Relaxed structures from a DFT study of B on Be's site in BeO (P63mc)

They can include metastable forms and reference structures, such as a clean host or a free molecule. Learned potentials proposed many of the starting structures, and made any amorphous part.

A periodic cell (1 B, 111 Be and 112 O atoms, charge -1), relaxed in DD-r2SCAN (33.8% exact exchange):
224
Lattice="-1.3347 -11.5586 4.3327 -9.3427 -6.9352 -4.3327 9.3427 2.3117 -8.6653" pbc="T T T"
O -0.003 -7.703 -11.358
O -1.336 -5.394 -11.362
O 1.332 -5.395 -11.36
O 2.667 -3.084 -11.362
Be -0.003 -6.163 -10.83
Be 1.335 -3.856 -10.828
O -1.322 -13.1 -9.2
O 0.003 -10.791 -9.202
O -1.341 -8.48 -9.207
O 1.333 -8.478 -9.198
O -2.67 -6.165 -9.2
O -0.002 -6.167 -9.198
O 2.671 -6.165 -9.193
O 1.337 -3.861 -9.192
O 4.006 -3.848 -9.203
O 5.333 -1.535 -9.197
Be -1.341 -14.641 -8.667
Be 0.004 -12.33 -8.665
Be -1.334 -10.019 -8.667
Be 1.333 -10.019 -8.666
Be -2.672 -7.704 -8.666
Be -0.012 -7.713 -8.671
Be 2.665 -7.707 -8.654
Be -4.003 -5.4 -8.66
Be -1.337 -5.399 -8.665
Be 1.332 -5.401 -8.654
Be 4.016 -5.39 -8.679
Be 0.003 -3.095 -8.654
Be 2.668 -3.088 -8.658
Be 5.339 -3.078 -8.671
Be 6.667 -0.761 -8.669
O -0.026 -7.722 -7.059
O 4.032 -5.379 -7.063
O -1.331 -14.646 -7.029
O -2.662 -12.337 -7.029
O 0.001 -12.339 -7.031
O 2.666 -12.329 -7.026
O -4 -10.014 -7.029
O -1.339 -10.04 -7.049
O 1.326 -10.025 -7.036
O 3.996 -10.015 -7.023
O -5.348 -7.701 -7.033
O -2.692 -7.701 -7.048
O 2.651 -7.706 -7.024
O 5.333 -7.701 -7.029
O -4.013 -5.395 -7.025
O -1.345 -5.4 -7.034
O 1.327 -5.413 -7.023
O 6.687 -5.392 -7.046
O 0.001 -3.095 -7.02
O 2.671 -3.091 -7.025
O 5.346 -3.075 -7.038
O 8.011 -3.081 -7.034
O 3.999 -0.77 -7.03
O 6.672 -0.769 -7.034
Be -2.665 -15.412 -6.498
Be -3.996 -13.104 -6.495
Be -1.334 -13.106 -6.496
Be 1.332 -13.102 -6.496
Be -5.335 -10.782 -6.496
Be -2.669 -10.794 -6.494
Be -0.013 -10.794 -6.498
Be 2.659 -10.781 -6.493
Be -4.01 -8.475 -6.495
Be -1.364 -8.495 -6.46
Be 1.287 -8.48 -6.513
Be 3.981 -8.464 -6.459
Be -5.345 -6.166 -6.498
Be -2.679 -6.176 -6.497
Be -0.026 -6.206 -6.513
Be 5.35 -6.16 -6.506
Be 2.702 -6.148 -6.518
Be -1.331 -3.868 -6.489
Be 1.335 -3.881 -6.457
Be 6.677 -3.852 -6.506
Be 4.013 -3.848 -6.501
Be 2.665 -1.55 -6.496
Be 5.337 -1.537 -6.503
Be 8.004 -1.541 -6.502
Be 6.67 0.77 -6.503
O -2.665 -15.418 -4.858
O -4.008 -13.116 -4.853
O -1.339 -13.12 -4.859
O 1.331 -13.107 -4.86
O -5.35 -10.793 -4.856
O -2.702 -10.835 -4.863
O -0.025 -10.822 -4.866
O 2.644 -10.777 -4.86
O 5.328 -10.783 -4.861
O -1.505 -8.577 -4.92
O -6.691 -8.472 -4.86
O -4.06 -8.482 -4.865
O 1.194 -8.523 -4.899
O 3.996 -8.467 -4.852
O 6.672 -8.473 -4.865
O -0.11 -6.264 -4.899
O -5.356 -6.162 -4.862
O -2.708 -6.171 -4.866
O 5.385 -6.154 -4.869
O 2.836 -6.069 -4.939
O -1.335 -3.88 -4.855
O 6.681 -3.851 -4.871
O 4.035 -3.82 -4.865
O 2.667 -1.542 -4.862
O 5.339 -1.531 -4.87
O -5.325 -15.422 -4.838
O -6.663 -13.096 -4.823
O 1.339 -3.865 -4.849
Be -1.365 -10.007 -4.363
Be -2.672 -7.74 -4.364
Be -3.998 -14.65 -4.32
Be -6.662 -14.644 -4.323
Be -5.33 -12.328 -4.317
Be -2.675 -12.346 -4.328
Be -0.012 -12.341 -4.331
Be 2.66 -12.32 -4.334
Be -6.676 -10.011 -4.325
Be -4.01 -10.022 -4.341
Be 1.28 -10.022 -4.335
Be 3.979 -9.978 -4.334
Be 6.661 -10.011 -4.336
Be -8.018 -7.704 -4.333
Be -5.356 -7.707 -4.333
Be 5.313 -7.705 -4.338
Be -4.016 -5.401 -4.334
Be -1.364 -5.439 -4.334
Be 4.076 -5.353 -4.342
Be 6.693 -5.393 -4.333
Be -2.663 -3.093 -4.33
Be 0.022 -3.121 -4.331
Be 2.657 -3.104 -4.336
Be 5.351 -3.066 -4.333
Be 1.331 -0.779 -4.336
Be 3.999 -0.773 -4.335
Be 2.476 -7.481 -4.216
Be 1.434 -5.674 -4.216
B 0.65 -7.331 -4.138
O 0.044 -7.681 -2.762
O -8.014 -16.952 -2.696
O -6.672 -14.642 -2.687
O -4.001 -14.646 -2.683
O -8.007 -12.327 -2.69
O -5.333 -12.329 -2.683
O -2.668 -12.339 -2.688
O -0.002 -12.336 -2.693
O -6.671 -10.015 -2.689
O -4.004 -10.02 -2.698
O -1.336 -10.025 -2.704
O 1.331 -10.009 -2.693
O 4.005 -10.021 -2.689
O -5.344 -7.704 -2.693
O -2.672 -7.704 -2.707
O 5.355 -7.707 -2.69
O -4.006 -5.392 -2.696
O -1.326 -5.399 -2.693
O 4.023 -5.385 -2.687
O -2.67 -3.083 -2.693
O -0.002 -3.076 -2.686
O 2.677 -3.069 -2.689
O 1.328 -0.767 -2.696
O 2.73 -7.707 -2.601
O 1.365 -5.341 -2.601
Be -8.008 -15.412 -2.166
Be -5.337 -15.416 -2.16
Be -9.342 -13.099 -2.168
Be -6.67 -13.099 -2.161
Be -4 -13.105 -2.156
Be -1.334 -13.114 -2.158
Be -8.008 -10.785 -2.163
Be -5.335 -10.786 -2.16
Be -2.667 -10.79 -2.173
Be -0.006 -10.788 -2.173
Be 2.668 -10.785 -2.17
Be -6.674 -8.476 -2.161
Be -3.999 -8.477 -2.178
Be -1.329 -8.475 -2.248
Be -5.339 -6.163 -2.169
Be -2.667 -6.17 -2.176
Be -4.006 -3.851 -2.167
Be -1.332 -3.852 -2.169
Be -0.008 -1.538 -2.168
Be 2.667 -1.536 -2.168
Be 1.377 -8.474 -2.144
Be 4.034 -8.483 -2.15
Be 2.692 -6.153 -2.115
Be 0.026 -6.13 -2.144
Be 1.344 -3.824 -2.15
O -1.318 -8.469 -0.569
O -9.35 -17.721 -0.532
O -8.007 -15.411 -0.53
O -5.342 -15.412 -0.525
O -6.672 -13.1 -0.526
O -4.004 -13.105 -0.521
O -1.338 -13.11 -0.524
O -5.339 -10.788 -0.525
O -2.67 -10.789 -0.532
O -0.002 -10.791 -0.533
O 2.666 -10.787 -0.53
O -3.995 -8.478 -0.542
O 1.336 -8.476 -0.521
O -2.668 -6.161 -0.537
O 0.002 -6.164 -0.521
O -1.338 -3.851 -0.529
O 1.331 -3.836 -0.505
O -0.01 -1.536 -0.528
Be -8.016 -16.952 0
Be -6.673 -14.64 0.004
Be -5.339 -12.328 0.011
Be -2.667 -12.334 0.002
Be -4.005 -10.017 0.003
Be -1.334 -10.012 -0.018
Be 1.331 -10.022 0
Be -2.658 -7.707 -0.022
Be 0 -7.707 -0.003
Be -1.337 -5.391 -0.002
Be 1.339 -5.383 0.008
Be -0.006 -3.075 0.005
O -2.676 -12.325 1.638
O -1.338 -10.012 1.626
O 0.002 -7.706 1.633
Be -4.014 -13.094 2.171
Be -2.679 -10.783 2.165
Be -0.008 -10.787 2.162
Be -1.332 -8.475 2.161

A periodic cell (1 B, 111 Be and 112 O atoms, charge -3), relaxed in DD-r2SCAN (33.8% exact exchange):
224
Lattice="-1.3347 -11.5586 4.3327 -9.3427 -6.9352 -4.3327 9.3427 2.3117 -8.6653" pbc="T T T"
O 0.005 -7.708 -11.371
O -1.335 -5.391 -11.371
O 1.331 -5.393 -11.377
O 2.641 -3.079 -11.36
Be -0.001 -6.169 -10.844
Be 1.32 -3.848 -10.841
O -1.318 -13.099 -9.186
O 0.003 -10.782 -9.2
O -1.334 -8.468 -9.209
O 1.365 -8.484 -9.235
O -2.672 -6.152 -9.205
O 0.01 -6.166 -9.233
O 2.683 -6.171 -9.231
O 3.988 -3.859 -9.185
O 1.329 -3.838 -9.221
O 5.345 -1.561 -9.178
Be -1.337 -14.638 -8.669
Be 0.006 -12.315 -8.667
Be 1.341 -10.018 -8.672
Be 0.026 -7.729 -8.709
Be 2.68 -7.708 -8.677
Be -1.34 -5.377 -8.693
Be 1.349 -5.389 -8.701
Be 4.006 -5.401 -8.666
Be 2.662 -3.084 -8.662
Be 4.016 -0.792 -8.652
Be 8.01 1.533 -8.67
Be -1.319 -9.997 -8.647
Be -2.647 -7.67 -8.624
Be -4.013 -5.382 -8.619
Be 5.334 -3.092 -8.641
Be 6.672 -0.773 -8.649
O 1.356 -10.059 -7.059
O 0.079 -7.805 -7.147
O 2.718 -7.697 -7.065
O 1.42 -5.352 -7.133
O -4.126 -5.324 -7.066
O -1.289 -5.313 -7.135
O -1.341 -14.634 -7.037
O -2.661 -12.32 -7.017
O -0.001 -12.331 -7.025
O 2.659 -12.335 -7.025
O -3.993 -10.003 -7.015
O -1.317 -10.022 -7.02
O 4.008 -10.017 -7.03
O -5.339 -7.708 -7.023
O -2.625 -7.702 -7.012
O 5.358 -7.708 -7.031
O 4.048 -5.382 -7.044
O 6.684 -5.392 -7.009
O 0.005 -3.072 -7.034
O 2.684 -3.072 -7.031
O 5.342 -3.074 -7.008
O 7.988 -3.068 -6.996
O 4.01 -0.78 -7.015
O 6.668 -0.761 -7.02
Be 0.034 -6.287 -6.559
Be -2.675 -15.402 -6.51
Be -4.003 -13.093 -6.492
Be -1.332 -13.09 -6.494
Be 1.327 -13.096 -6.495
Be -5.332 -10.786 -6.502
Be -2.647 -10.763 -6.481
Be 0.013 -10.774 -6.493
Be 2.669 -10.795 -6.485
Be 1.388 -8.5 -6.467
Be 4.016 -8.474 -6.492
Be -3.968 -8.435 -6.481
Be 2.701 -6.165 -6.516
Be 5.362 -6.162 -6.493
Be -5.33 -6.14 -6.511
Be -1.341 -3.872 -6.511
Be 1.344 -3.874 -6.534
Be 4.016 -3.852 -6.494
Be 6.681 -3.846 -6.481
Be 2.674 -1.541 -6.494
Be 5.345 -1.533 -6.476
Be 8.002 -1.54 -6.495
Be 6.663 0.779 -6.489
Be -1.27 -8.418 -6.43
Be -2.079 -6.355 -6.177
O 0.695 -6.46 -5.159
O -5.335 -15.396 -4.878
O -2.669 -15.387 -4.895
O -6.685 -13.098 -4.884
O -4.003 -13.095 -4.86
O -1.332 -13.095 -4.86
O 1.335 -13.107 -4.858
O 2.717 -10.862 -4.857
O -5.342 -10.792 -4.867
O 0.011 -10.796 -4.857
O 5.35 -10.797 -4.861
O 1.583 -8.656 -4.944
O -6.691 -8.488 -4.871
O 4.089 -8.493 -4.869
O 6.693 -8.485 -4.863
B -0.625 -6.697 -4.871
O -5.431 -6.166 -4.857
O 2.897 -6.16 -4.889
O 5.416 -6.16 -4.858
O -1.373 -3.891 -4.853
O 1.36 -3.872 -4.897
O 4.038 -3.835 -4.856
O 2.674 -1.547 -4.857
O -2.667 -10.79 -4.849
O -4.041 -8.485 -4.846
O -1.409 -8.493 -4.835
O -2.923 -6.153 -4.781
O 6.687 -3.843 -4.843
O 5.354 -1.527 -4.843
Be -6.684 -10.034 -4.357
Be 2.684 -7.743 -4.37
Be 1.54 -5.441 -4.41
Be -6.683 -14.643 -4.336
Be -4.011 -14.643 -4.335
Be -1.34 -14.638 -4.337
Be -5.355 -12.336 -4.35
Be -2.668 -12.319 -4.33
Be 0.003 -12.317 -4.329
Be -4.001 -10.016 -4.336
Be -1.299 -9.967 -4.307
Be 1.371 -10.018 -4.335
Be 4.009 -10.023 -4.338
Be -8.016 -7.714 -4.345
Be -5.358 -7.704 -4.34
Be -2.696 -7.701 -4.278
Be 5.364 -7.706 -4.334
Be -4.142 -5.373 -4.32
Be 4.104 -5.384 -4.322
Be 6.71 -5.382 -4.32
Be -0.013 -3.15 -4.344
Be 2.677 -3.091 -4.341
Be 5.36 -3.06 -4.313
Be 1.332 -0.785 -4.335
Be 4.014 -0.762 -4.321
Be -1.624 -5.418 -4.174
Be -0.186 -6.291 -2.908
O 1.309 -5.424 -2.809
O -6.691 -14.611 -2.695
O -4.011 -14.633 -2.699
O -7.992 -12.318 -2.682
O -5.338 -12.329 -2.706
O -2.67 -12.336 -2.691
O 0.003 -12.335 -2.689
O -6.669 -10.019 -2.72
O -4.006 -10.023 -2.693
O -1.34 -10.038 -2.671
O 1.342 -10.039 -2.685
O 4.005 -10.015 -2.699
O -5.352 -7.705 -2.697
O 2.673 -7.709 -2.712
O 5.344 -7.696 -2.702
O -4.079 -5.384 -2.658
O 4.018 -5.386 -2.689
O -2.696 -3.066 -2.686
O -0.018 -3.105 -2.703
O 2.661 -3.1 -2.705
O 1.329 -0.788 -2.698
O -2.7 -7.708 -2.645
O -1.491 -5.325 -2.58
O -0.016 -7.754 -2.504
Be -8.016 -15.41 -2.18
Be -5.36 -15.438 -2.18
Be -9.344 -13.101 -2.198
Be -6.678 -13.096 -2.17
Be -4.009 -13.11 -2.173
Be -1.331 -13.109 -2.166
Be -7.997 -10.796 -2.183
Be -5.336 -10.794 -2.179
Be -2.663 -10.793 -2.165
Be 0.006 -10.78 -2.164
Be 2.665 -10.783 -2.16
Be -6.674 -8.483 -2.185
Be -4.011 -8.482 -2.156
Be 1.301 -8.459 -2.182
Be 3.991 -8.467 -2.174
Be -5.373 -6.166 -2.154
Be 2.621 -6.185 -2.198
Be -4.023 -3.856 -2.151
Be 1.302 -3.917 -2.201
Be -0.001 -1.566 -2.176
Be 2.673 -1.554 -2.175
Be -1.317 -8.469 -2.146
Be -2.733 -6.17 -2.102
Be -1.366 -3.844 -2.119
O 1.328 -3.868 -0.554
O -9.367 -17.731 -0.531
O -8.017 -15.407 -0.525
O -5.377 -15.393 -0.519
O -6.667 -13.097 -0.533
O -4.007 -13.107 -0.531
O -1.338 -13.13 -0.527
O -5.328 -10.797 -0.543
O -2.672 -10.809 -0.523
O -0.006 -10.804 -0.521
O 2.664 -10.8 -0.534
O -4.012 -8.491 -0.521
O -1.365 -8.504 -0.482
O 1.356 -8.497 -0.5
O -2.702 -6.182 -0.481
O -1.344 -3.836 -0.496
O -0.001 -1.552 -0.538
O -0.016 -6.154 -0.365
Be -0.001 -7.679 -0.051
Be -8.05 -16.948 -0.004
Be -4.027 -14.65 0
Be -6.687 -14.629 0.001
Be -5.34 -12.332 0
Be -2.669 -12.349 -0.002
Be -4 -10.027 0.001
Be -1.336 -10.024 0.008
Be 1.337 -10.016 0.007
Be -2.668 -7.719 0.02
Be -1.317 -5.414 0.004
Be 1.294 -5.423 -0.012
Be 0.001 -3.1 -0.006
O -2.669 -12.341 1.636
O -1.342 -10.032 1.647
O 1.296 -10.026 1.642
O -0.004 -7.721 1.661
Be -4.013 -13.101 2.17
Be -2.665 -10.797 2.167
Be -0.007 -10.797 2.162
Be -1.32 -8.477 2.166

The perfect supercell (112 Be and 112 O atoms), relaxed in r2SCAN:
224
Lattice="-1.3454 -11.6516 4.3706 -9.4179 -6.9909 -4.3706 9.4179 2.3303 -8.7412" pbc="T T T"
O -0.001 -7.768 -11.46
O -1.346 -5.438 -11.46
O 1.345 -5.438 -11.46
O 2.69 -3.107 -11.46
Be -0.001 -6.214 -10.926
Be 1.345 -3.884 -10.926
O -1.346 -13.205 -9.275
O -0.001 -10.875 -9.275
O -1.346 -8.545 -9.275
O 1.345 -8.545 -9.275
O -2.692 -6.214 -9.275
O -0.001 -6.214 -9.275
O 2.69 -6.214 -9.275
O 1.345 -3.884 -9.275
O 4.036 -3.884 -9.275
O 5.381 -1.554 -9.275
Be -1.346 -14.759 -8.74
Be -0.001 -12.428 -8.74
Be -1.346 -10.098 -8.74
Be 1.345 -10.098 -8.74
Be -2.692 -7.768 -8.74
Be -0.001 -7.768 -8.741
Be 2.69 -7.768 -8.74
Be -4.037 -5.438 -8.74
Be -1.346 -5.438 -8.74
Be 1.345 -5.438 -8.74
Be 4.036 -5.438 -8.74
Be -0.001 -3.107 -8.74
Be 2.69 -3.107 -8.74
Be 5.381 -3.107 -8.74
Be 4.036 -0.777 -8.74
Be 6.726 -0.777 -8.74
Be 8.072 1.553 -8.74
O -1.346 -14.759 -7.09
O -2.692 -12.429 -7.09
O -0.001 -12.429 -7.09
O 2.69 -12.429 -7.09
O -4.037 -10.098 -7.09
O -1.346 -10.098 -7.09
O 1.345 -10.098 -7.09
O 4.036 -10.098 -7.09
O -5.382 -7.768 -7.09
O -2.692 -7.768 -7.09
O -0.001 -7.768 -7.09
O 2.69 -7.768 -7.09
O 5.381 -7.768 -7.09
O -4.037 -5.438 -7.09
O -1.346 -5.438 -7.09
O 1.345 -5.438 -7.09
O 4.036 -5.438 -7.09
O 6.726 -5.438 -7.09
O -0.001 -3.107 -7.09
O 2.69 -3.107 -7.09
O 5.381 -3.107 -7.09
O 8.072 -3.107 -7.09
O 4.036 -0.777 -7.09
O 6.726 -0.777 -7.09
Be -2.692 -15.536 -6.555
Be -4.037 -13.205 -6.555
Be -1.346 -13.205 -6.555
Be 1.345 -13.205 -6.555
Be -5.382 -10.875 -6.555
Be -2.692 -10.875 -6.555
Be -0.001 -10.875 -6.555
Be 2.69 -10.875 -6.555
Be -4.037 -8.545 -6.555
Be -1.346 -8.545 -6.555
Be 1.345 -8.545 -6.555
Be 4.036 -8.545 -6.555
Be -5.382 -6.214 -6.555
Be -2.692 -6.214 -6.555
Be -0.001 -6.214 -6.555
Be 2.69 -6.214 -6.555
Be 5.381 -6.214 -6.555
Be -1.346 -3.884 -6.555
Be 1.345 -3.884 -6.555
Be 4.036 -3.884 -6.555
Be 6.726 -3.884 -6.555
Be 2.69 -1.554 -6.555
Be 5.381 -1.554 -6.555
Be 8.072 -1.554 -6.555
Be 6.726 0.777 -6.555
O -5.382 -15.536 -4.904
O -2.692 -15.536 -4.904
O -6.728 -13.205 -4.904
O -4.037 -13.205 -4.904
O -1.346 -13.205 -4.904
O 1.345 -13.205 -4.904
O -5.382 -10.875 -4.904
O -2.692 -10.875 -4.904
O -0.001 -10.875 -4.904
O 2.69 -10.875 -4.904
O 5.381 -10.875 -4.904
O -6.728 -8.545 -4.904
O -4.037 -8.545 -4.904
O -1.346 -8.545 -4.904
O 1.345 -8.545 -4.904
O 4.036 -8.545 -4.904
O 6.726 -8.545 -4.904
O -5.382 -6.214 -4.904
O -2.692 -6.214 -4.904
O -0.001 -6.214 -4.904
O 2.69 -6.214 -4.904
O 5.381 -6.214 -4.904
O -1.346 -3.884 -4.904
O 1.345 -3.884 -4.904
O 4.036 -3.884 -4.904
O 6.726 -3.884 -4.904
O 2.69 -1.554 -4.904
O 5.381 -1.554 -4.904
Be -6.728 -14.759 -4.37
Be -4.037 -14.759 -4.37
Be -5.382 -12.428 -4.37
Be -2.692 -12.428 -4.37
Be -0.001 -12.428 -4.37
Be -6.728 -10.098 -4.37
Be -4.037 -10.098 -4.37
Be -1.346 -10.098 -4.37
Be 1.345 -10.098 -4.37
Be 4.036 -10.098 -4.37
Be -8.073 -7.768 -4.37
Be -5.382 -7.768 -4.37
Be -2.692 -7.768 -4.37
Be -0.001 -7.768 -4.37
Be 2.69 -7.768 -4.37
Be 5.381 -7.768 -4.37
Be -6.728 -5.438 -4.37
Be -4.037 -5.438 -4.37
Be -1.346 -5.438 -4.37
Be 1.345 -5.438 -4.37
Be 4.036 -5.438 -4.37
Be 6.726 -5.438 -4.37
Be -2.692 -3.107 -4.37
Be -0.001 -3.107 -4.37
Be 2.69 -3.107 -4.37
Be 5.381 -3.107 -4.37
Be 1.345 -0.777 -4.37
Be 4.035 -0.777 -4.37
O -8.073 -17.089 -2.719
O -6.728 -14.759 -2.719
O -4.037 -14.759 -2.719
O -8.073 -12.429 -2.719
O -5.382 -12.429 -2.719
O -2.692 -12.429 -2.719
O -0.001 -12.429 -2.719
O -6.728 -10.098 -2.719
O -4.037 -10.098 -2.719
O -1.346 -10.098 -2.719
O 1.345 -10.098 -2.719
O 4.036 -10.098 -2.719
O -5.382 -7.768 -2.719
O -2.692 -7.768 -2.719
O -0.001 -7.768 -2.719
O 2.69 -7.768 -2.719
O 5.381 -7.768 -2.719
O -4.037 -5.438 -2.719
O -1.346 -5.438 -2.719
O 1.345 -5.438 -2.719
O 4.036 -5.438 -2.719
O -2.692 -3.107 -2.719
O -0.001 -3.107 -2.719
O 2.69 -3.107 -2.719
O 1.345 -0.777 -2.719
Be -8.073 -15.536 -2.185
Be -5.382 -15.536 -2.184
Be -9.419 -13.205 -2.185
Be -6.728 -13.205 -2.185
Be -4.037 -13.205 -2.184
Be -1.346 -13.205 -2.185
Be -8.073 -10.875 -2.185
Be -5.382 -10.875 -2.184
Be -2.692 -10.875 -2.184
Be -0.001 -10.875 -2.185
Be 2.69 -10.875 -2.185
Be -6.728 -8.545 -2.185
Be -4.037 -8.545 -2.185
Be -1.346 -8.545 -2.185
Be 1.345 -8.545 -2.185
Be 4.036 -8.545 -2.185
Be -5.382 -6.214 -2.185
Be -2.692 -6.214 -2.185
Be -0.001 -6.214 -2.185
Be 2.69 -6.214 -2.184
Be -4.037 -3.884 -2.185
Be -1.346 -3.884 -2.184
Be 1.345 -3.884 -2.184
Be -0.001 -1.554 -2.185
Be 2.69 -1.554 -2.184
O -9.419 -17.866 -0.534
O -8.073 -15.536 -0.534
O -5.382 -15.536 -0.534
O -6.728 -13.205 -0.534
O -4.037 -13.205 -0.534
O -1.346 -13.205 -0.534
O -5.382 -10.875 -0.534
O -2.692 -10.875 -0.534
O -0.001 -10.875 -0.534
O 2.69 -10.875 -0.534
O -4.037 -8.545 -0.534
O -1.346 -8.545 -0.534
O 1.345 -8.545 -0.534
O -2.692 -6.214 -0.534
O -0.001 -6.214 -0.534
O -1.346 -3.884 -0.534
O 1.345 -3.884 -0.534
O -0.001 -1.554 -0.534
Be -6.728 -14.759 0.001
Be -5.382 -12.428 0.001
Be -2.692 -12.428 0.001
Be -4.037 -10.098 0.001
Be -1.346 -10.098 0.001
Be 1.345 -10.098 0.001
Be -2.692 -7.768 0.001
Be -0.001 -7.768 0.001
Be -1.346 -5.438 0.001
Be 1.345 -5.438 0.001
Be -0.001 -3.107 0.001
O -2.692 -12.429 1.652
O -1.346 -10.098 1.652
O -0.001 -7.768 1.652
Be -4.037 -13.205 2.186
Be -2.692 -10.875 2.186
Be -0.001 -10.875 2.186
Be -1.346 -8.545 2.186
